Relaxed point defects in Ag2P3 (C2/m)

Each is one defect in a periodic cell, named by the atoms that it adds and removes. Nearby atoms may have rearranged, and its site needn't be the most stable one. Unless it was free, the lattice is the bulk crystal's, which may come from another functional.

Ag in place of one P atom (Ag21P29, charge -1, atomic moments summing to 0.6 μB), relaxed in r2SCAN:
50
Lattice="4.5474 7.4195 -4.427 4.5474 -7.4195 -4.427 -10.4115 0 -4.3661" pbc="T T T"
Ag -2.184 1.58 -11.077
Ag -2.1 -1.4 -10.878
P 1.58 -1.808 -10.349
P -4.411 -1.671 -10.167
P -4.406 1.851 -10.175
P 1.634 1.744 -10.035
Ag -0.69 3.342 -9.161
Ag -4.345 3.985 -9.084
P 1.179 -0.131 -8.964
Ag -1.325 -3.667 -8.891
P -4.82 0.101 -8.903
P 7.214 0.184 -8.935
Ag -4.394 -3.558 -8.656
P -1.065 -0.098 -8.688
P 4.979 0.103 -8.735
Ag 1.984 3.555 -8.461
P 4.591 -1.694 -7.482
P -1.459 1.704 -7.481
P -4.462 5.786 -7.506
P -1.471 -1.829 -7.382
P 4.564 1.813 -7.434
P -7.327 1.804 -7.304
P -4.411 -5.489 -7.208
Ag -0.801 5.704 -7.087
Ag 2.243 -1.44 -6.902
Ag -3.654 0.874 -6.644
Ag -0.655 -6.17 -6.541
Ag 2.371 1.451 -6.403
Ag -3.629 -2.18 -6.179
P 3.08 -5.629 -5.944
P 0.064 -1.768 -5.843
P 0.007 1.739 -5.841
P -5.797 1.748 -5.749
P 3.078 5.774 -5.679
Ag -6.295 -1.747 -5.581
Ag 3.087 -3.525 -4.859
P -0.348 -0.018 -4.569
Ag -2.958 3.622 -4.559
Ag 0.054 3.735 -4.451
Ag 0.265 -3.652 -4.366
P -2.572 -0.082 -4.307
P 3.364 0.125 -4.311
P -6.347 0.265 -4.215
Ag 3.08 3.861 -4.202
P -8.516 0.266 -4.136
P 2.921 -1.755 -3.29
P -2.973 1.713 -3.082
P -2.914 -1.773 -2.894
Ag 0.681 -1.419 -2.402
Ag 0.899 1.474 -1.931

P in place of one Ag atom (Ag19P31, charge +2), relaxed in r2SCAN:
50
Lattice="4.5474 7.4195 -4.427 4.5474 -7.4195 -4.427 -10.4115 0 -4.3661" pbc="T T T"
Ag -2.122 -1.531 -11.028
Ag -2.001 1.436 -10.938
P 1.605 -1.73 -10.258
P -4.32 1.771 -10.277
P 1.682 1.774 -10.255
P -4.32 -1.78 -9.99
P 7.221 -0.066 -8.966
P 1.249 0.002 -8.971
Ag -1.312 -3.66 -8.916
Ag -4.333 3.782 -8.928
P -4.736 0.135 -8.849
Ag 1.694 3.654 -8.779
P -0.989 0.064 -8.701
Ag -1.31 3.782 -8.673
P 5.011 -0.169 -8.649
P -4.851 -3.209 -8.346
P -4.339 -5.605 -7.458
P -1.408 -1.761 -7.487
P 4.615 1.671 -7.517
P -4.4 5.71 -7.464
P -1.338 1.767 -7.374
P 4.623 -1.863 -7.288
Ag -0.67 -5.91 -6.815
Ag 2.293 -1.574 -6.661
Ag -3.63 1.325 -6.675
Ag 2.385 1.402 -6.615
Ag -3.681 -1.653 -6.531
Ag -0.636 5.974 -6.486
P 0.026 -1.836 -5.86
P 3.05 5.654 -5.864
P 3.041 -5.699 -5.836
P 0.133 1.705 -5.762
P -5.876 1.815 -5.848
P -5.992 -1.715 -5.695
Ag 0.144 -3.898 -4.623
P -0.315 -0.101 -4.568
P -6.301 0.112 -4.528
Ag -2.88 3.707 -4.473
Ag 3.081 3.699 -4.516
Ag 3.076 -3.697 -4.442
P -2.548 -0.056 -4.344
P -8.52 0.065 -4.333
P 3.433 0.073 -4.311
Ag 0.114 3.577 -4.236
P -2.917 1.737 -3.084
P 3.035 1.825 -3.052
P -2.992 -1.782 -3.03
P 3.022 -1.691 -3.033
Ag 0.726 -1.376 -2.32
Ag 0.814 1.523 -2.115

P in place of one Ag atom (Ag19P31, charge -2), loosely relaxed in r2SCAN:
50
Lattice="4.5474 7.4195 -4.427 4.5474 -7.4195 -4.427 -10.4115 0 -4.3661" pbc="T T T"
P -1.746 1.851 -11.182
Ag -2.123 -0.794 -11.029
P 1.676 1.765 -10.291
P -4.288 -1.673 -10.222
P 1.596 -1.707 -10.177
P -4.407 1.765 -10.083
Ag -1.368 3.417 -9.219
Ag -4.22 -3.706 -8.99
P 7.172 -0.097 -9.026
P 1.223 0.073 -8.956
P -4.824 -0.017 -8.867
Ag -1.302 -3.75 -8.719
Ag 1.653 -3.629 -8.738
P 4.944 -0.001 -8.701
Ag -4.479 3.696 -8.652
P -1.013 -0.01 -8.644
P -4.283 -5.605 -7.544
P 4.592 -1.761 -7.419
P 4.592 1.732 -7.376
P -1.354 1.786 -7.425
P -1.348 -1.76 -7.347
P -4.482 5.698 -7.313
Ag 2.281 1.33 -6.758
Ag -3.708 -1.476 -6.746
Ag -0.725 5.966 -6.704
Ag -0.589 -5.921 -6.596
Ag -3.618 1.502 -6.578
Ag 2.42 -1.655 -6.341
P 2.958 5.6 -5.923
P 3.039 -5.689 -5.781
P -5.916 1.782 -5.814
P 0.09 1.754 -5.791
P -5.925 -1.791 -5.743
P 0.082 -1.766 -5.705
Ag 3.038 3.507 -4.731
Ag -2.962 -3.613 -4.623
P -6.321 -0.015 -4.543
P -0.305 0.022 -4.481
Ag 0.096 3.711 -4.396
Ag 0.075 -3.7 -4.287
P -8.536 -0.07 -4.288
P -2.54 0.043 -4.333
P 3.378 -0.081 -4.245
Ag 3.128 -3.934 -4.12
P -3.011 -1.745 -3.128
P 3.015 1.761 -3.057
P 3.006 -1.815 -2.987
P -2.898 1.763 -3.029
Ag 0.762 1.484 -2.198
Ag 0.746 -1.535 -2.115

P in place of one Ag atom (Ag19P31, charge +1, atomic moments summing to 0.6 μB), relaxed in r2SCAN:
50
Lattice="4.5474 7.4195 -4.427 4.5474 -7.4195 -4.427 -10.4115 0 -4.3661" pbc="T T T"
Ag -2.123 -1.52 -11.017
Ag -1.973 1.47 -10.942
P 1.604 -1.739 -10.252
P -4.302 1.775 -10.269
P 1.717 1.767 -10.225
P -4.347 -1.776 -10.028
P 7.225 -0.054 -8.963
P 1.265 -0.005 -8.956
Ag -1.303 -3.658 -8.914
P -4.736 0.106 -8.874
Ag -4.333 3.79 -8.927
Ag 1.665 3.667 -8.78
P 5.013 -0.145 -8.664
P -0.97 0.055 -8.703
Ag -1.349 3.789 -8.667
P -4.912 -3.305 -8.486
P -1.41 -1.756 -7.484
P 4.631 1.68 -7.503
P -4.399 5.717 -7.458
P -4.288 -5.568 -7.427
P -1.34 1.764 -7.381
P 4.612 -1.852 -7.324
Ag -0.649 -5.937 -6.804
Ag 2.284 -1.558 -6.673
Ag -3.625 1.321 -6.671
Ag -3.711 -1.71 -6.63
Ag 2.389 1.423 -6.616
Ag -0.634 5.951 -6.485
P 0.024 -1.833 -5.858
P 3.046 -5.68 -5.826
P 0.13 1.701 -5.769
P -5.867 1.808 -5.842
P 3.053 5.656 -5.848
P -5.973 -1.71 -5.696
Ag 0.091 -3.885 -4.606
P -0.315 -0.097 -4.558
P -6.3 0.105 -4.518
Ag -2.873 3.695 -4.47
Ag 3.092 3.703 -4.492
Ag 2.989 -3.667 -4.439
P -2.546 -0.045 -4.328
P -8.514 0.093 -4.293
P 3.436 0.06 -4.312
Ag 0.12 3.57 -4.24
P -2.902 1.736 -3.071
P 3.047 1.811 -3.051
P -2.98 -1.772 -3.019
P 3.022 -1.682 -3.012
Ag 0.723 -1.396 -2.313
Ag 0.831 1.521 -2.086

P in place of one Ag atom (Ag19P31, charge -1, atomic moments summing to 0.6 μB), loosely relaxed in r2SCAN:
50
Lattice="4.5474 7.4195 -4.427 4.5474 -7.4195 -4.427 -10.4115 0 -4.3661" pbc="T T T"
P -1.717 1.965 -11.191
Ag -2.141 -0.768 -11.031
P -4.306 -1.72 -10.218
P 1.595 -1.733 -10.186
P 1.696 1.757 -10.24
P -4.378 1.715 -10.098
Ag -1.395 3.495 -9.134
P 7.182 -0.079 -8.998
Ag -4.254 -3.739 -8.945
P -4.819 -0.054 -8.871
P 1.245 0.043 -8.939
Ag -1.316 -3.719 -8.801
Ag 1.644 -3.65 -8.743
P -0.997 0.01 -8.686
P 4.956 -0.004 -8.699
Ag -4.432 3.682 -8.693
P -4.273 -5.649 -7.477
P -1.38 -1.754 -7.406
P 4.594 -1.773 -7.433
P 4.617 1.738 -7.381
P -1.375 1.785 -7.43
P -4.478 5.675 -7.329
Ag -3.708 -1.47 -6.728
Ag 2.308 1.382 -6.73
Ag -0.723 5.901 -6.708
Ag -0.592 -5.96 -6.595
Ag -3.615 1.49 -6.536
Ag 2.385 -1.627 -6.425
P 2.99 5.617 -5.874
P 3.06 -5.688 -5.795
P 0.054 -1.767 -5.762
P -5.923 1.764 -5.81
P 0.084 1.754 -5.82
P -5.924 -1.771 -5.746
Ag 3.035 3.586 -4.598
Ag -2.962 -3.65 -4.523
P -6.316 -0.008 -4.521
P -0.312 0.013 -4.518
Ag 0.072 3.72 -4.437
Ag 0.058 -3.707 -4.328
P -8.54 -0.077 -4.282
P 3.376 -0.078 -4.276
P -2.543 0.033 -4.318
Ag 3.099 -3.868 -4.206
P -2.985 -1.739 -3.078
P 3.019 1.733 -3.058
P 3.002 -1.802 -2.987
P -2.906 1.755 -3.012
Ag 0.76 1.466 -2.233
Ag 0.749 -1.535 -2.128
